Relaxed point defects in ScKSe2 (R-3m)

Each is one defect in a periodic cell, named by the atoms that it adds and removes. Nearby atoms may have rearranged, and its site needn't be the most stable one. Unless it was free, the lattice is the bulk crystal's, which may come from another functional.

Sc in place of one Se atom (K12Sc13Se23, charge +5), loosely relaxed in r2SCAN:
48
Lattice="-7.9927 2.3073 -7.5562 -1.9982 -8.0755 -7.5562 -9.9909 1.1536 7.5562" pbc="T T T"
K -9.962 -3.35 -11.427
Se -11.965 -2.375 -9.069
Se -6.013 -5.753 -9.024
Se -7.983 -2.343 -9.026
Sc -16.117 -4.562 -7.556
Sc -9.939 -1.113 -7.608
Sc -7.68 -4.442 -7.415
Sc -12.182 -4.119 -7.191
Se -7.965 -6.863 -6.154
Se -12.055 -0.051 -6.213
Se -3.96 -6.883 -6.139
Se -18.01 -3.485 -6.07
Se -9.915 -3.481 -6.147
Se -5.823 -3.374 -6.058
Se -7.93 0.002 -6.138
Se -14.174 -3.344 -5.957
K -10.119 1.069 -4.288
K -5.878 1.11 -3.866
K -13.957 -5.761 -3.766
K -9.944 -5.752 -3.795
K -5.971 -5.717 -3.849
K -11.937 -2.262 -3.786
K -7.924 -2.327 -3.848
K -3.915 -2.275 -3.773
K -13.915 1.162 -3.79
K -16.053 -2.35 -3.654
Se -13.95 -1.14 -1.551
Se -11.942 -4.591 -1.542
Se -8.001 -4.628 -1.512
Se -6.03 -1.119 -1.513
Se -1.968 -1.147 -1.521
Se -9.827 -1.044 -1.511
Se -15.934 2.322 -1.537
Se -11.814 2.379 -1.508
Sc -9.593 1.378 -1.212
Sc -13.907 -3.474 -0.065
Sc -6.01 -3.479 -0.098
Sc -3.927 0.006 -0.058
Sc -15.951 0.059 -0.064
Sc -10.006 -3.612 -0.002
Sc -12.188 -0.123 0.024
Sc -7.653 -0.426 0.355
Se -9.777 1.266 1.23
Se -11.906 -2.285 1.427
Se -13.922 1.201 1.426
Se -7.977 -2.532 1.592
K -9.961 -1.143 3.792
Sc -9.985 1.15 7.486

Sc in place of one Se atom (K12Sc13Se23, charge -1), relaxed in r2SCAN:
48
Lattice="-7.9927 2.3073 -7.5562 -1.9982 -8.0755 -7.5562 -9.9909 1.1536 7.5562" pbc="T T T"
K -9.995 -3.437 -11.327
Se -5.924 -5.772 -9.059
Se -12.031 -2.201 -9.132
Se -7.959 -2.238 -9.062
Sc -10.176 -5.888 -8.012
Sc -16.029 -4.591 -7.563
Sc -12.373 -4.28 -7.551
Sc -9.989 -1.151 -7.602
Sc -7.647 -4.409 -7.51
Se -8.113 -6.872 -6.278
Se -10.008 -3.588 -6.278
Se -3.998 -6.907 -6.085
Se -18.024 -3.483 -6.063
Se -11.964 0.016 -6.088
Se -7.983 -0.006 -6.085
Se -5.835 -3.364 -6.017
Se -14.165 -3.392 -5.921
K -13.944 -5.781 -3.822
K -9.997 -5.772 -3.82
K -6.028 -5.765 -3.835
K -11.982 -2.322 -3.833
K -8.008 -2.334 -3.832
K -3.893 -2.247 -3.804
K -5.98 1.141 -3.775
K -13.995 1.167 -3.831
K -10 1.153 -3.842
K -16.064 -2.356 -3.68
Se -9.982 -1.186 -1.554
Se -5.925 -1.239 -1.575
Se -12.01 2.337 -1.555
Se -11.975 -4.627 -1.527
Se -8.017 -4.629 -1.524
Se -13.959 -1.138 -1.529
Se -1.983 -1.143 -1.518
Se -15.99 2.329 -1.527
Sc -11.967 0.017 -0.054
Sc -13.896 -3.45 -0.022
Sc -9.993 -3.509 -0.006
Sc -6.026 -3.474 -0.018
Sc -7.902 -0.506 0.006
Sc -3.996 0.003 -0.046
Sc -0.015 -0.005 -0.013
Sc -15.93 0.078 -0.026
Se -9.949 1.181 1.323
Se -11.951 -2.287 1.457
Se -13.952 1.18 1.457
Se -8.022 -2.496 1.643
K -9.983 -1.104 3.733

Sc in place of one Se atom (K12Sc13Se23, charge +2, atomic moments summing to 0.5 μB), loosely relaxed in r2SCAN:
48
Lattice="-7.9927 2.3073 -7.5562 -1.9982 -8.0755 -7.5562 -9.9909 1.1536 7.5562" pbc="T T T"
K -10.047 -3.428 -11.48
Se -5.726 -5.863 -9.205
Se -11.907 -2.534 -8.959
Se -8.124 -2.53 -8.94
Sc -9.968 -4.8 -7.871
Sc -16.173 -4.626 -7.588
Sc -7.216 -4.603 -7.565
Sc -13.998 -1.19 -7.574
Sc -8.023 2.273 -7.564
Sc -12.72 -4.615 -7.528
Sc -10.003 -1.163 -7.429
Se -8.122 -6.773 -6.392
Se -4.031 -6.936 -6.112
Se -18.06 -3.473 -6.094
Se -12.037 0.035 -6.099
Se -7.964 -0.005 -6.063
Se -14.274 -3.376 -5.962
Se -5.707 -3.376 -5.953
Se -10.055 -3.328 -5.827
K -13.814 -5.869 -3.88
K -14.094 1.164 -3.902
K -9.951 -5.789 -3.814
K -6.035 -5.793 -3.838
K -12.136 -2.272 -3.766
K -7.913 -2.321 -3.791
K -9.976 1.148 -3.786
K -5.958 1.148 -3.772
K -16.127 -2.262 -3.737
K -3.857 -2.323 -3.721
Se -10.004 -1.197 -1.583
Se -12.213 2.237 -1.641
Se -11.926 -4.656 -1.53
Se -7.973 -4.653 -1.52
Se -14.041 -1.16 -1.501
Se -5.949 -1.228 -1.541
Se -1.966 -1.24 -1.476
Se -16.064 2.249 -1.51
Sc -9.976 -3.511 -0.082
Sc -7.991 -0.217 -0.143
Sc -12.018 -0.032 -0.119
Sc -3.946 -0.05 -0.091
Sc -13.788 -3.475 -0.036
Sc -15.944 0.027 0.051
Se -9.858 1.264 1.187
Se -11.892 -2.268 1.419
Se -8.021 -2.317 1.422
Se -13.942 1.159 1.453
K -9.985 -1.186 3.757

Sc in place of one Se atom (K12Sc13Se23, charge +4, atomic moments summing to 0.8 μB), loosely relaxed in r2SCAN:
48
Lattice="-7.9927 2.3073 -7.5562 -1.9982 -8.0755 -7.5562 -9.9909 1.1536 7.5562" pbc="T T T"
K -10.082 -3.368 -11.542
Se -5.68 -5.857 -9.219
Se -8.232 -2.702 -8.901
Se -11.858 -2.625 -8.924
Sc -9.981 -4.643 -7.658
Sc -16.238 -4.619 -7.608
Sc -8.028 2.265 -7.558
Sc -12.859 -4.563 -7.518
Sc -7.081 -4.591 -7.547
Sc -10.003 -1.121 -7.383
Se -8.207 -6.692 -6.547
Se -4.046 -6.937 -6.125
Se -18.079 -3.468 -6.091
Se -12.075 0.036 -6.128
Se -7.941 -0.021 -6.056
Se -14.344 -3.372 -5.939
Se -5.64 -3.376 -5.942
Se -10.096 -3.228 -5.69
K -13.754 -5.895 -3.896
K -10.064 1.102 -3.872
K -14.105 1.165 -3.901
K -9.932 -5.805 -3.804
K -6.044 -5.789 -3.848
K -7.858 -2.332 -3.778
K -5.861 1.129 -3.834
K -16.164 -2.261 -3.694
K -12.214 -2.26 -3.729
K -3.835 -2.316 -3.706
Se -12.239 2.259 -1.665
Se -9.971 -1.188 -1.603
Se -11.907 -4.674 -1.543
Se -7.97 -4.656 -1.52
Se -1.952 -1.264 -1.476
Se -5.962 -1.22 -1.536
Se -14.059 -1.148 -1.498
Se -16.082 2.217 -1.512
Sc -12.023 -0.027 -0.177
Sc -9.986 -3.534 -0.101
Sc -8.003 -0.382 -0.08
Sc -3.907 -0.055 -0.129
Sc -13.716 -3.471 -0.049
Sc -6.045 -3.497 -0.007
Sc -15.875 0.057 0.096
Se -9.754 1.375 1.001
Se -11.859 -2.225 1.394
Se -13.887 1.17 1.443
Se -8.028 -2.383 1.472
K -9.996 -1.249 3.792

Sc in place of one K atom (K11Sc13Se24, charge +2), relaxed in r2SCAN:
48
Lattice="-7.9927 2.3073 -7.5562 -1.9982 -8.0755 -7.5562 -9.9909 1.1536 7.5562" pbc="T T T"
K -9.962 -3.503 -11.337
Se -6.066 -5.783 -8.952
Se -8.037 -2.369 -8.955
Se -9.989 -5.769 -8.901
Se -11.924 -2.33 -8.95
Sc -15.983 -4.601 -7.69
Sc -4.049 -4.614 -7.575
Sc -6.017 -1.221 -7.569
Sc -13.915 -1.114 -7.549
Sc -9.961 -1.09 -7.548
Sc -11.986 -4.622 -7.436
Sc -8.035 -4.641 -7.421
Se -3.923 -6.909 -6.158
Se -17.982 -3.465 -6.218
Se -7.938 0.055 -6.163
Se -5.968 -3.454 -6.067
Se -14.056 -3.428 -6.138
Se -11.951 0.019 -6.066
Se -9.985 -3.613 -5.756
Se -8.125 -6.842 -5.748
Sc -9.985 -5.778 -3.822
K -5.842 -5.787 -3.758
K -14.141 -5.749 -3.798
K -16.047 -2.348 -3.796
K -3.994 -2.307 -3.783
K -12.034 -2.222 -3.78
K -7.93 -2.168 -3.761
K -13.931 1.064 -3.776
K -9.923 1.188 -3.773
K -6.016 1.198 -3.779
Se -11.857 -4.693 -1.802
Se -8.128 -4.691 -1.815
Se -15.989 2.474 -1.811
Se -14.026 -1.181 -1.503
Se -2.016 -1.169 -1.505
Se -9.985 -1.068 -1.418
Se -5.981 -1.089 -1.391
Se -11.909 2.268 -1.421
Sc -11.945 -6.893 -0.142
Sc -9.979 -3.468 -0.128
Sc -12.078 -0.051 -0.022
Sc -3.918 -0.016 0.003
Sc -7.999 0.005 0.122
Se -11.996 -2.37 1.39
Se -7.996 -2.387 1.419
Se -14.048 1.178 1.387
Se -9.843 1.237 1.827
K -10.049 -1.303 3.761

Sc in place of one K atom (K11Sc13Se24, charge +1, atomic moments summing to 0.7 μB), loosely relaxed in r2SCAN:
48
Lattice="-7.9927 2.3073 -7.5562 -1.9982 -8.0755 -7.5562 -9.9909 1.1536 7.5562" pbc="T T T"
K -9.969 -3.499 -11.338
Se -6.048 -5.785 -8.979
Se -8.031 -2.354 -8.973
Se -11.938 -2.334 -8.964
Se -9.989 -5.772 -8.924
Sc -15.986 -4.593 -7.675
Sc -4.019 -4.621 -7.587
Sc -6.006 -1.208 -7.573
Sc -9.975 -1.105 -7.544
Sc -11.989 -4.632 -7.447
Sc -8.019 -4.642 -7.444
Se -17.979 -3.459 -6.185
Se -7.951 0.048 -6.15
Se -3.936 -6.915 -6.142
Se -5.96 -3.45 -6.076
Se -14.051 -3.434 -6.122
Se -11.968 0.01 -6.066
Se -8.076 -6.866 -5.84
Se -9.98 -3.603 -5.813
K -14.088 -5.759 -3.795
Sc -9.988 -5.779 -3.817
K -5.887 -5.775 -3.768
K -16.029 -2.338 -3.788
K -3.995 -2.308 -3.78
K -12.021 -2.25 -3.782
K -7.937 -2.202 -3.771
K -13.948 1.093 -3.78
K -9.94 1.178 -3.774
K -6.014 1.19 -3.779
Se -15.988 2.439 -1.752
Se -11.913 -4.658 -1.712
Se -8.073 -4.657 -1.728
Se -14.001 -1.165 -1.496
Se -2.025 -1.165 -1.483
Se -9.977 -1.095 -1.448
Se -5.991 -1.112 -1.418
Se -11.924 2.281 -1.441
Sc -11.946 -6.89 -0.125
Sc -9.978 -3.472 -0.124
Sc -5.961 -3.437 -0.013
Sc -12.021 -0.026 0.002
Sc -3.969 -0.002 0.024
Sc -8.001 0.007 0.124
Se -8.002 -2.373 1.444
Se -11.99 -2.35 1.412
Se -14.034 1.178 1.399
Se -9.894 1.204 1.73
K -10.04 -1.261 3.766

Se in place of one Sc atom (K23Sc22Se47, charge +1), relaxed in r2SCAN:
92
Lattice="-11.9891 2.3073 -7.5562 -9.9909 -10.3828 0 -11.9891 4.6146 7.5562" pbc="T T T"
Se -23.938 -6.949 -6.116
Se -20.023 -6.945 -6.118
Se -17.988 -3.475 -6.072
Se -15.987 -0.002 -6.077
Se -11.99 0.053 -6.116
K -25.973 -5.77 -3.76
K -21.979 -5.758 -3.76
K -17.99 -5.769 -3.752
K -13.993 -5.769 -3.779
K -23.967 -2.302 -3.773
K -19.991 -2.298 -3.771
K -15.993 -2.309 -3.77
K -11.984 -2.3 -3.757
K -17.991 1.149 -3.777
K -14.003 1.144 -3.753
K -9.98 1.146 -3.76
K -5.995 1.155 -3.778
Se -17.981 -8.079 -1.472
Se -13.987 -8.076 -1.481
Se -27.988 -4.616 -1.487
Se -23.984 -4.612 -1.479
Se -19.982 -4.61 -1.477
Se -15.982 -4.617 -1.479
Se -11.989 -4.624 -1.485
Se -8.001 -4.626 -1.488
Se -17.986 -1.151 -1.481
Se -13.986 -1.158 -1.477
Se -9.985 -1.158 -1.476
Se -5.983 -1.161 -1.49
Se -25.975 -1.148 -1.475
Se -21.98 -1.145 -1.474
Se -23.976 2.309 -1.477
Se -19.992 2.319 -1.49
Se -15.992 2.31 -1.473
Se -11.989 2.307 -1.482
Sc -19.986 -6.917 0.002
Sc -15.988 -6.915 -0.007
Sc -12.016 -6.882 0.001
Sc -7.977 -6.885 0.001
Sc -29.926 -3.463 0.003
Sc -25.97 -3.461 -0.004
Sc -21.982 -3.46 0.001
Sc -17.981 -3.457 -0.002
Sc -13.998 -3.452 0.006
Sc -9.998 -3.458 0.005
Sc -6.003 -3.457 0.009
Sc -27.968 -0.003 -0.007
Sc -23.973 -0.002 -0.004
Sc -19.973 -0.007 -0.004
Sc -15.99 -0.002 0.003
Sc -11.989 0.001 0
Sc -8 0.001 0.005
Sc -4.046 0.004 -0.001
Se 0 0 0
Sc -25.995 3.424 0
Sc -21.955 3.422 0.001
Sc -17.983 3.456 0.008
Sc -13.984 3.458 -0.001
Se -21.982 -5.766 1.483
Se -17.979 -5.769 1.474
Se -13.979 -5.778 1.492
Se -9.995 -5.769 1.479
Se -27.988 -2.299 1.491
Se -23.986 -2.302 1.477
Se -19.985 -2.301 1.478
Se -15.985 -2.308 1.483
Se -11.991 -2.314 1.475
Se -7.995 -2.311 1.476
Se -25.97 1.167 1.49
Se -21.983 1.165 1.487
Se -17.989 1.157 1.48
Se -13.988 1.151 1.478
Se -9.987 1.153 1.48
Se -5.983 1.157 1.489
Se -19.983 4.616 1.482
Se -15.99 4.62 1.473
K -23.99 -4.606 3.761
K -19.968 -4.603 3.753
K -15.98 -4.608 3.779
K -21.988 -1.16 3.76
K -17.979 -1.151 3.771
K -13.981 -1.161 3.772
K -10.004 -1.157 3.775
K -19.978 2.309 3.779
K -15.981 2.31 3.753
K -11.992 2.298 3.761
K -7.998 2.31 3.761
Se -21.981 -3.514 6.117
Se -17.983 -3.457 6.079
Se -15.983 0.015 6.073
Se -13.946 3.487 6.121
Se -10.035 3.49 6.117

One K vacancy (K22Sc23Se46, charge -1), relaxed in r2SCAN:
91
Lattice="-11.9891 2.3073 -7.5562 -9.9909 -10.3828 0 -11.9891 4.6146 7.5562" pbc="T T T"
Sc -11.991 2.285 -7.546
Se -23.982 -6.914 -6.054
Se -19.979 -6.915 -6.06
Se -17.988 -3.458 -6.076
Se -15.999 -0.004 -6.056
Se -11.994 -0.003 -6.032
K -26.001 -5.761 -3.778
K -21.975 -5.76 -3.783
K -17.972 -5.765 -3.784
K -13.98 -5.792 -3.783
K -23.972 -2.283 -3.784
K -19.991 -2.28 -3.776
K -15.993 -2.31 -3.777
K -11.988 -2.319 -3.775
K -9.975 1.15 -3.78
K -18.008 1.166 -3.776
K -14.002 1.152 -3.772
Se -17.969 -8.071 -1.503
Se -13.967 -8.088 -1.486
Se -27.992 -4.621 -1.49
Se -23.985 -4.603 -1.507
Se -19.967 -4.602 -1.498
Se -15.977 -4.617 -1.48
Se -11.99 -4.623 -1.48
Se -7.993 -4.62 -1.478
Se -13.988 -1.162 -1.495
Se -9.983 -1.162 -1.5
Se -5.978 -1.159 -1.484
Se -25.975 -1.132 -1.492
Se -21.974 -1.134 -1.481
Se -17.978 -1.147 -1.475
Se -19.987 2.301 -1.461
Se -15.996 2.312 -1.494
Se -11.983 2.309 -1.525
Se -23.979 2.317 -1.426
Sc -19.993 -6.927 -0.01
Sc -15.98 -6.933 -0.006
Sc -11.987 -6.931 0.006
Sc -7.993 -6.93 0.004
Sc -29.995 -3.478 0
Sc -25.978 -3.457 -0.02
Sc -21.982 -3.474 -0.008
Sc -17.977 -3.457 0.001
Sc -13.984 -3.453 0.002
Sc -9.993 -3.455 -0.007
Sc -5.998 -3.452 0.004
Sc -27.979 -0.005 -0.006
Sc -23.971 0.014 0.007
Sc -19.976 -0.004 0.015
Sc -15.959 0.018 0.005
Sc -11.984 0.021 -0.011
Sc -8.002 0.013 -0.007
Sc -3.982 -0.011 0.009
Sc -25.964 3.466 0.007
Sc -21.999 3.466 0.014
Sc -17.983 3.461 0.003
Sc -13.965 3.456 -0.014
Se -21.977 -5.778 1.426
Se -13.963 1.17 1.435
Se -9.999 1.162 1.427
Se -17.975 -5.768 1.467
Se -13.987 -5.764 1.479
Se -9.99 -5.762 1.48
Se -27.974 -2.313 1.472
Se -23.981 -2.328 1.48
Se -19.978 -2.328 1.489
Se -15.968 -2.299 1.489
Se -11.986 -2.302 1.472
Se -8.011 -2.297 1.483
Se -25.987 1.141 1.493
Se -21.966 1.142 1.506
Se -17.964 1.159 1.493
Se -6.007 1.162 1.486
Se -19.972 4.609 1.497
Se -15.975 4.622 1.46
K -23.904 -4.739 3.773
K -20.048 -4.739 3.773
K -15.991 -4.607 3.781
K -21.982 -1.181 3.779
K -17.978 -1.163 3.781
K -13.923 -1.027 3.778
K -10.06 -1.032 3.784
K -19.953 2.304 3.785
K -15.851 2.314 3.778
K -8.131 2.304 3.779
K -17.955 5.753 3.769
Se -21.98 -3.465 6.086
Se -18.002 -3.471 6.069
Se -15.992 -0.001 6.086
Se -10.011 3.447 6.123
Se -13.977 3.452 6.127
